Relaxed crystal structures

Cu3CdTc4O12 (Im-3), relaxed in r2SCAN+U:
{"group": "Im-3", "cell": {"a": 7.496}, "sites": [["Cd", "2a", 0, 0, 0], ["Cu", "6b", 0, 0.5, 0.5], ["Tc", "8c", 0.25, 0.25, 0.25], ["O", "24g", 0, 0.1769, 0.3063]]}

CaCu2MnTc4O12 (Immm), relaxed in r2SCAN+U:
{"group": "Immm", "cell": {"a": 7.597, "b": 7.507, "c": 7.522}, "sites": [["Ca", "2a", 0, 0, 0], ["Mn", "2b", 0, 0.5, 0.5], ["Cu", "2c", 0.5, 0.5, 0], ["Cu", "2d", 0.5, 0, 0.5], ["Tc", "8k", 0.25, 0.25, 0.25], ["O", "8l", 0, 0.1854, 0.3126], ["O", "8m", 0.2925, 0, 0.1806], ["O", "8n", 0.1745, 0.3042, 0]]}

YCu3GaTc3O12 (R-3), relaxed in r2SCAN+U:
{"group": "R-3", "cell": {"a": 10.56, "c": 6.479}, "sites": [["Y", "3a", 0, 0, 0], ["Ga", "3b", 0, 0, 0.5], ["Tc", "9d", 0.5, 0, 0.5], ["Cu", "9e", 0.5, 0, 0], ["O", "18f", 0.1575, 0.1424, 0.3163], ["O", "18f", 0.0435, 0.256, 0.0866]]}

CaCu3HfTc3O12 (R-3), relaxed in r2SCAN+U:
{"group": "R-3", "cell": {"a": 10.659, "c": 6.596}, "sites": [["Ca", "3a", 0, 0, 0], ["Hf", "3b", 0, 0, 0.5], ["Tc", "9d", 0.5, 0, 0.5], ["Cu", "9e", 0.5, 0, 0], ["O", "18f", 0.1639, 0.1483, 0.3171], ["O", "18f", 0.0445, 0.2606, 0.0873]]}

CaCu3HfTc3O12 (R-3), relaxed in HSE06:
{"group": "R-3", "cell": {"a": 10.651, "c": 6.575}, "sites": [["Ca", "3a", 0, 0, 0], ["Hf", "3b", 0, 0, 0.5], ["Tc", "9d", 0.5, 0, 0.5], ["Cu", "9e", 0.5, 0, 0], ["O", "18f", 0.164, 0.1485, 0.3168], ["O", "18f", 0.0444, 0.2617, 0.0877]]}

CaCu3HfTc3O12 (P21/m), relaxed in r2SCAN+U:
{"group": "P2_1/m", "cell": {"a": 7.559, "b": 7.56, "c": 7.563, "beta": 89.56}, "sites": [["Hf", "2a", 0, 0, 0], ["Tc", "2b", 0.5, 0, 0], ["Tc", "2c", 0, 0, 0.5], ["Tc", "2d", 0.5, 0, 0.5], ["Ca", "2e", 0.2583, 0.25, 0.2589], ["Cu", "2e", 0.7486, 0.25, 0.2547], ["Cu", "2e", 0.2551, 0.25, 0.7492], ["Cu", "2e", 0.7464, 0.25, 0.7448], ["O", "4f", 0.2494, 0.0744, 0.5555], ["O", "4f", 0.2565, 0.0774, 0.9442], ["O", "4f", 0.4262, 0.9461, 0.2501], ["O", "4f", 0.0779, 0.9419, 0.2556], ["O", "2e", 0.5553, 0.25, 0.4305], ["O", "2e", 0.5546, 0.25, 0.0796], ["O", "2e", 0.9471, 0.25, 0.4246], ["O", "2e", 0.9415, 0.25, 0.0827]]}

CaCu3HfTc3O12 (P1), relaxed in r2SCAN+U:
{"group": "P1", "cell": {"a": 5.118, "b": 5.252, "c": 9.94, "alpha": 87.11, "beta": 76.8, "gamma": 62.63}, "sites": [["Ca", "1a", 0, 0, 0], ["Cu", "1a", 0.2526, 0.887, 0.5788], ["Cu", "1a", 0.2679, 0.3846, 0.0912], ["Cu", "1a", 0.9822, 0.508, 0.5201], ["Hf", "1a", 0.782, 0.1174, 0.3286], ["Tc", "1a", 0.4419, 0.2926, 0.778], ["Tc", "1a", 0.476, 0.7648, 0.2858], ["Tc", "1a", 0.7565, 0.6319, 0.8082], ["O", "1a", 0.0513, 0.3758, 0.9165], ["O", "1a", 0.0864, 0.8027, 0.4267], ["O", "1a", 0.154, 0.5924, 0.6736], ["O", "1a", 0.1924, 0.0664, 0.1851], ["O", "1a", 0.409, 0.0782, 0.4241], ["O", "1a", 0.415, 0.5785, 0.9191], ["O", "1a", 0.4861, 0.9337, 0.6957], ["O", "1a", 0.552, 0.4064, 0.1881], ["O", "1a", 0.6544, 0.9964, 0.9008], ["O", "1a", 0.7168, 0.4874, 0.4129], ["O", "1a", 0.8252, 0.3062, 0.6761], ["O", "1a", 0.8331, 0.7951, 0.1874]]}

CaCu3SnTc3O12 (P21/m), relaxed in r2SCAN+U:
{"group": "P2_1/m", "cell": {"a": 7.545, "b": 7.539, "c": 7.546, "beta": 89.77}, "sites": [["Sn", "2a", 0, 0, 0], ["Tc", "2b", 0.5, 0, 0], ["Tc", "2c", 0, 0, 0.5], ["Tc", "2d", 0.5, 0, 0.5], ["Ca", "2e", 0.2555, 0.25, 0.2558], ["Cu", "2e", 0.7479, 0.25, 0.2537], ["Cu", "2e", 0.2529, 0.25, 0.7479], ["Cu", "2e", 0.7463, 0.25, 0.7471], ["O", "4f", 0.2494, 0.0746, 0.5545], ["O", "4f", 0.2542, 0.0766, 0.9423], ["O", "4f", 0.4272, 0.9449, 0.2496], ["O", "4f", 0.0794, 0.9435, 0.2539], ["O", "2e", 0.5554, 0.25, 0.4298], ["O", "2e", 0.5528, 0.25, 0.0795], ["O", "2e", 0.9447, 0.25, 0.4256], ["O", "2e", 0.9424, 0.25, 0.0808]]}

CaCu3SnTc3O12 (Pmmn), relaxed in r2SCAN+U:
{"group": "Pmmn", "origin": 2, "cell": {"a": 7.534, "b": 7.533, "c": 15.116}, "sites": [["Sn", "4c", 0, 0, 0], ["Tc", "4d", 0, 0, 0.5], ["Tc", "8g", -0.0007, -0.0003, 0.2526], ["Ca", "2a", 0.25, 0.25, 0.133], ["Ca", "2a", 0.25, 0.25, 0.6232], ["Cu", "2a", 0.25, 0.25, 0.3761], ["Cu", "2a", 0.25, 0.25, 0.8718], ["Cu", "2b", 0.25, 0.75, 0.1304], ["Cu", "2b", 0.25, 0.75, 0.3763], ["Cu", "2b", 0.25, 0.75, 0.6235], ["Cu", "2b", 0.25, 0.75, 0.8703], ["O", "4e", 0.25, 0.0731, 0.2796], ["O", "4e", 0.25, 0.0775, 0.9694], ["O", "4e", 0.25, 0.0737, 0.7754], ["O", "4e", 0.25, 0.0731, 0.4725], ["O", "4f", 0.5563, 0.25, 0.2173], ["O", "4f", 0.5552, 0.25, 0.0428], ["O", "4f", 0.5547, 0.25, 0.7112], ["O", "4f", 0.5552, 0.25, 0.5361], ["O", "8g", 0.0762, 0.9436, 0.1286], ["O", "8g", 0.0737, 0.9446, 0.6235]]}
